Relaxed structures: Pm-3m TlBr(110) on Cmce BaB2Se6(001)

2 cells of TlBr(110) on 1 of BaB2Se6(001), with [1-1-1] along [1-10]; the film is strained by +0.9% and −2.6% in the plane and +0.7% along its normal. The learned potential PET-MAD placed the film on the substrate, for up to three pairs of terminations. DFT then relaxed up to 6 Å on each side of the interface, with the rest of the substrate held and the rest of the film rigid, and the same atoms of each slab alone.

The interface (8 B, 4 Ba, 14 Br, 24 Se and 14 Tl atoms), relaxed in r2SCAN+rVV10:
64
Lattice="6.8294 0 0 2.4918 6.3585 0 0 0 51.2" pbc="T T F"
Se 4.136 3.942 6.552
Se 3.715 0.757 6.917
Se 7.254 3.172 6.912
B 3.567 2.516 7.92
B 5.671 3.95 7.919
Ba 6.807 0.021 8.286
Se 1.799 2.913 8.84
Se 5.94 5.74 8.844
Se 4.979 2.708 9.447
Se 2.931 5.715 11.678
Se 1.148 2.506 12.142
Se 6.569 6.204 12.142
B 1.059 0.723 13.117
Ba 4.661 3.179 13.117
B 8.262 5.636 13.117
Se 2.752 0.155 14.091
Se 8.173 3.853 14.091
Se 6.39 0.644 14.555
Se 4.221 3.823 16.828
Se 3.512 0.673 17.292
Se 7.413 3.334 17.292
Ba 0 0 18.266
B 3.601 2.457 18.266
B 5.72 3.902 18.266
Se 1.909 3.025 19.24
Se 5.809 5.685 19.24
Se 5.1 2.535 19.704
Se 2.95 5.833 21.988
Se 1.169 2.686 22.454
Se 6.618 6.338 22.472
B 1.077 0.881 23.382
B 8.297 5.767 23.444
Ba 4.607 3.277 23.494
Se 2.755 0.302 24.39
Se 8.178 3.99 24.439
Se 6.462 0.795 24.834
Br 4.104 3.213 26.927
Tl 7.047 2.8 27.648
Tl 4.581 6.123 27.662
Br 7.887 5.873 27.936
Tl 4.429 1.23 30.499
Br 5.6 4.363 30.499
Br 0.973 1.209 30.59
Tl 2.249 4.418 30.58
Br 3.321 2.804 33.334
Tl 6.736 2.804 33.334
Tl 4.567 5.983 33.334
Br 7.982 5.983 33.334
Br 0.991 1.214 36.147
Tl 4.405 1.214 36.147
Tl 2.237 4.394 36.147
Br 5.651 4.394 36.147
Br 3.321 2.804 38.96
Tl 6.736 2.804 38.96
Tl 4.567 5.983 38.96
Br 7.982 5.983 38.96
Br 0.984 1.224 41.845
Tl 4.404 1.218 41.84
Tl 2.235 4.397 41.84
Br 5.644 4.403 41.845
Br 3.308 2.813 44.571
Tl 6.732 2.807 44.561
Tl 4.563 5.987 44.561
Br 7.969 5.992 44.571

The strained slab of Pm-3m TlBr(110) alone (14 Br and 14 Tl atoms), relaxed in r2SCAN+rVV10:
28
Lattice="6.8294 0 0 2.4918 6.3585 0 0 0 30.24" pbc="T T F"
Br 3.333 2.842 6.728
Br 7.992 6.008 6.728
Tl 6.814 2.879 6.765
Tl 4.487 5.952 6.757
Br 1.002 1.243 9.423
Tl 4.413 1.239 9.389
Br 5.665 4.421 9.425
Tl 2.249 4.419 9.478
Br 3.338 2.825 12.308
Tl 6.752 2.825 12.308
Tl 4.583 6.004 12.308
Br 7.998 6.004 12.308
Br 1.007 1.236 15.121
Tl 4.422 1.236 15.121
Tl 2.253 4.415 15.121
Br 5.668 4.415 15.121
Br 3.338 2.825 17.934
Tl 6.752 2.825 17.934
Tl 4.583 6.004 17.934
Br 7.998 6.004 17.934
Br 1 1.245 20.819
Tl 4.42 1.239 20.814
Tl 2.252 4.418 20.814
Br 5.661 4.424 20.819
Br 3.325 2.834 23.545
Tl 6.749 2.828 23.535
Tl 4.58 6.008 23.535
Br 7.985 6.013 23.545
